Relaxed structures: Si0.0625Ge0.9375/Si0.4375Ge0.5625 on Si(001)

Each layer is strained to the substrate's lattice, and an alloy is one quasirandom cell.

A superlattice of the two layers (Ge72Si24), relaxed in r2SCAN:
96
Lattice="7.682 0 0 0 7.682 0 0 0 34.2444" pbc="T T T"
Ge 3.814 0.015 0.739
Ge 3.846 3.827 0.696
Ge 7.677 3.85 0.689
Ge 0.028 7.675 0.727
Ge 1.918 3.845 2.144
Ge 5.764 3.846 2.154
Si 1.918 7.679 2.16
Ge 5.764 7.679 2.162
Ge 1.918 1.897 3.576
Ge 5.765 1.923 3.604
Ge 1.921 5.786 3.582
Ge 5.762 5.76 3.611
Ge 0.006 1.919 5.048
Ge 3.835 1.918 5.043
Ge 3.835 5.765 5.05
Ge 0.006 5.764 5.056
Ge 0.001 0.006 6.51
Ge 3.84 0.002 6.501
Ge 0.005 3.836 6.506
Ge 3.836 3.84 6.497
Ge 1.925 0.007 7.958
Ge 5.757 0.007 7.956
Ge 1.925 3.835 7.959
Ge 5.757 3.835 7.957
Ge 1.948 1.921 9.423
Ge 5.733 1.917 9.428
Ge 1.921 5.762 9.397
Ge 5.761 5.766 9.402
Ge 0.004 1.917 10.851
Si 3.836 1.917 10.851
Ge 0.004 5.766 10.851
Ge 3.837 5.765 10.852
Ge 0.027 0.001 12.313
Ge 3.814 0.029 12.287
Ge 0.001 3.84 12.293
Ge 3.839 3.812 12.271
Si 1.927 0.005 13.725
Ge 5.755 0.005 13.726
Ge 1.924 3.836 13.74
Ge 5.758 3.836 13.733
Ge 1.921 1.883 15.166
Ge 5.76 1.916 15.185
Ge 1.923 5.798 15.152
Ge 5.759 5.766 15.171
Ge 0.002 1.883 16.633
Ge 3.838 1.912 16.631
Ge 0.002 5.796 16.621
Ge 3.838 5.77 16.615
Ge 0.007 3.842 18.04
Ge 3.834 3.847 18.066
Ge 3.865 7.675 18.086
Si 7.66 7.679 18.065
Ge 1.908 3.861 19.515
Ge 5.773 3.858 19.502
Ge 1.886 7.663 19.479
Si 5.795 7.662 19.467
Ge 1.913 1.91 20.941
Ge 5.771 1.877 20.905
Si 1.886 5.773 20.905
Si 5.797 5.798 20.871
Ge 3.85 5.773 22.245
Si 3.851 1.907 22.305
Si 7.674 1.888 22.33
Si 7.674 5.795 22.272
Ge 3.842 0.012 23.72
Ge 3.873 3.826 23.691
Ge 7.651 3.856 23.66
Si 7.68 7.667 23.691
Ge 1.908 3.86 25.107
Si 5.776 3.863 25.105
Si 1.887 7.658 25.079
Si 5.794 7.66 25.08
Si 5.772 5.77 26.45
Ge 1.881 1.878 26.507
Ge 5.801 1.913 26.475
Si 1.91 5.796 26.477
Ge 3.849 5.777 27.846
Ge 3.851 1.908 27.906
Si 7.67 1.888 27.934
Ge 7.673 5.798 27.878
Si 7.651 0.013 29.32
Ge 7.68 3.828 29.291
Ge 3.842 3.86 29.315
Ge 3.873 7.665 29.35
Ge 1.884 7.661 30.729
Si 5.796 7.658 30.739
Ge 1.91 3.867 30.754
Ge 5.772 3.865 30.763
Si 5.8 5.796 32.146
Ge 1.915 1.916 32.181
Ge 5.769 1.883 32.168
Si 1.883 5.771 32.156
Si 0.001 5.774 33.534
Ge 3.841 5.777 33.506
Si 0 1.912 33.575
Si 3.843 1.906 33.561
